Relaxed structures: Si0.1875Ge0.8125/Si0.84375Ge0.15625 on Si(001)

Each layer is strained to the substrate's lattice, and an alloy is one quasirandom cell.

A superlattice of the two layers (Ge47Si49), relaxed in r2SCAN:
96
Lattice="7.682 0 0 0 7.682 0 0 0 33.6487" pbc="T T T"
Ge 7.663 0.022 0.747
Ge 0 3.816 0.72
Ge 3.84 3.842 0.7
Ge 3.86 7.679 0.737
Ge 1.919 0.029 2.187
Ge 1.92 3.811 2.17
Ge 5.761 3.865 2.166
Si 5.763 7.659 2.166
Si 1.913 1.927 3.602
Ge 5.768 1.894 3.565
Ge 1.911 5.754 3.597
Si 5.772 5.786 3.562
Ge 0.016 1.923 5.034
Ge 3.823 1.923 4.99
Ge 3.878 5.76 4.984
Ge 7.645 5.76 5.033
Si 7.68 0 6.428
Ge 3.875 3.842 6.45
Si 7.653 3.841 6.448
Ge 3.842 7.681 6.43
Ge 5.79 0.004 7.849
Ge 1.895 3.845 7.85
Ge 1.892 7.678 7.847
Si 5.79 3.837 7.851
Ge 1.914 1.915 9.307
Ge 5.771 1.947 9.276
Ge 5.771 5.735 9.276
Ge 1.914 5.766 9.307
Ge 3.857 1.918 10.74
Ge 3.848 5.762 10.74
Ge 7.669 1.918 10.752
Ge 7.677 5.763 10.752
Ge 3.876 -0.001 12.208
Ge 0 3.841 12.192
Ge 3.841 3.84 12.192
Ge 7.648 7.681 12.212
Ge 1.92 0.025 13.633
Ge 1.917 3.816 13.645
Ge 5.766 3.871 13.645
Si 5.764 7.655 13.65
Ge 5.768 1.898 15.042
Si 1.913 1.915 15.056
Ge 1.916 5.766 15.063
Si 5.767 5.784 15.051
Ge 0.025 1.912 16.498
Ge 3.815 1.938 16.461
Ge 3.869 5.748 16.473
Ge 7.655 5.771 16.5
Si 0 0 17.92
Ge 3.841 0.007 17.914
Si 0.017 3.843 17.888
Si 3.823 3.838 17.876
Si 5.782 0.01 19.292
Si 1.925 3.843 19.253
Ge 5.756 3.832 19.265
Si 1.9 7.68 19.288
Si 1.917 1.926 20.632
Si 1.941 5.756 20.622
Si 5.74 5.781 20.638
Si 5.764 1.902 20.666
Si 0.006 1.921 22.006
Si 3.835 1.918 22.001
Ge 0.002 5.761 22.012
Si 3.838 5.765 22.006
Si 0.004 0.029 23.387
Si 3.836 0.006 23.366
Si 0 3.812 23.382
Si 3.84 3.836 23.362
Si 1.924 0.012 24.732
Si 5.758 0.012 24.732
Si 1.92 3.83 24.726
Si 5.761 3.83 24.726
Si 1.919 1.921 26.103
Si 5.762 1.925 26.109
Si 1.915 5.762 26.056
Si 5.766 5.758 26.061
Ge 3.836 5.739 27.448
Si 0.003 1.918 27.474
Si 3.837 1.942 27.451
Ge 0.004 5.764 27.473
Si 0.025 3.816 28.849
Si 3.815 3.813 28.841
Si 0 0.025 28.867
Ge 3.841 0.03 28.861
Si 1.9 0.013 30.239
Si 5.781 0.011 30.241
Si 1.924 3.825 30.228
Ge 5.757 3.83 30.22
Si 1.919 1.916 31.616
Si 5.763 1.899 31.621
Si 1.944 5.764 31.566
Si 5.737 5.782 31.59
Ge 0.007 5.766 32.949
Si 3.845 1.909 32.966
Si 7.677 1.914 32.966
Si 3.834 5.771 32.954
